Relaxed structures: Im-3m Fe(100) on Ibam SiSe2(110)

4 cells of Fe(100) on 1 of SiSe2(110), with [010] along [001]; the film is strained by +2.5% and −0.5% in the plane and −1.1% along its normal. The learned potential PET-MAD placed the film on the substrate, for up to three pairs of terminations. DFT then relaxed up to 6 Å on each side of the interface, with the rest of the substrate held and the rest of the film rigid, and the same atoms of each slab alone.

The interface (Fe36Se16Si8), relaxed in r2SCAN+rVV10:
60
Lattice="5.8508 0 0 -2.9254 5.68 0 0 0 44.8" pbc="T T F"
Se -0.018 3.573 7.204
Se 2.906 5.561 8.543
Si -1.481 3.853 8.927
Si 1.444 3.853 8.928
Se 2.905 2.138 9.279
Se -0.018 4.134 10.655
Se 0 0.337 12.324
Se 2.925 2.368 13.589
Si 1.463 0.674 14.045
Si 4.388 0.674 14.045
Se 0 4.661 14.501
Se 0 1.011 15.766
Se 2.925 2.84 17.423
Se 0 4.871 18.688
Si -1.463 3.177 19.144
Si 1.463 3.177 19.144
Se 0 1.484 19.6
Se 2.925 3.514 20.865
Si 2.265 0.526 22.341
Se 4.476 0.48 22.82
Se 1.63 0.49 24.693
Se -1.343 3.071 24.881
Se 1.584 3.58 24.892
Si 4.481 0.483 25.206
Fe 0.209 1.882 26.285
Fe 2.941 1.894 26.29
Fe 0.011 4.753 26.291
Fe 3.138 4.76 26.293
Fe 4.499 0.483 27.721
Fe -1.357 3.32 27.697
Fe 1.566 3.323 27.695
Fe 1.575 0.483 27.763
Fe 0.114 1.906 29.138
Fe 3.035 1.906 29.14
Fe 0.111 4.738 29.14
Fe 3.039 4.738 29.138
Fe -1.351 3.323 30.538
Fe 1.574 3.321 30.538
Fe 1.574 0.482 30.551
Fe 4.499 0.482 30.554
Fe 0.112 1.902 31.952
Fe 3.037 1.902 31.952
Fe 0.112 4.742 31.952
Fe 3.037 4.742 31.952
Fe 1.575 0.481 33.364
Fe 4.5 0.481 33.364
Fe -1.351 3.322 33.364
Fe 1.575 3.322 33.364
Fe 0.112 1.902 34.777
Fe 3.037 1.902 34.777
Fe 0.112 4.742 34.777
Fe 3.037 4.742 34.777
Fe 1.575 0.481 36.189
Fe 4.5 0.481 36.189
Fe -1.351 3.322 36.189
Fe 1.575 3.322 36.189
Fe 0.112 1.902 37.601
Fe 3.037 1.902 37.601
Fe 0.112 4.742 37.601
Fe 3.037 4.742 37.601

The strained slab of Im-3m Fe(100) alone (Fe36), relaxed in r2SCAN+rVV10:
36
Lattice="5.8508 0 0 -2.9254 5.68 0 0 0 25.6" pbc="T T F"
Fe 0.115 1.901 7.217
Fe 3.04 1.901 7.217
Fe 0.115 4.741 7.217
Fe 3.04 4.741 7.217
Fe 1.578 0.481 8.537
Fe 4.503 0.481 8.537
Fe -1.348 3.321 8.537
Fe 1.578 3.321 8.537
Fe 0.115 1.901 9.98
Fe 3.04 1.901 9.98
Fe 0.115 4.741 9.98
Fe 3.04 4.741 9.98
Fe 1.578 0.481 11.39
Fe 4.503 0.481 11.39
Fe -1.348 3.322 11.39
Fe 1.578 3.322 11.39
Fe 0.115 1.901 12.8
Fe 3.04 1.901 12.8
Fe 0.115 4.741 12.8
Fe 3.04 4.741 12.8
Fe 1.578 0.481 14.212
Fe 4.503 0.481 14.212
Fe -1.348 3.321 14.212
Fe 1.578 3.321 14.212
Fe 0.115 1.901 15.624
Fe 3.04 1.901 15.624
Fe 0.115 4.741 15.624
Fe 3.04 4.741 15.624
Fe 1.578 0.481 17.037
Fe 4.503 0.481 17.037
Fe -1.348 3.321 17.037
Fe 1.578 3.321 17.037
Fe 0.115 1.901 18.449
Fe 3.04 1.901 18.449
Fe 0.115 4.741 18.449
Fe 3.04 4.741 18.449
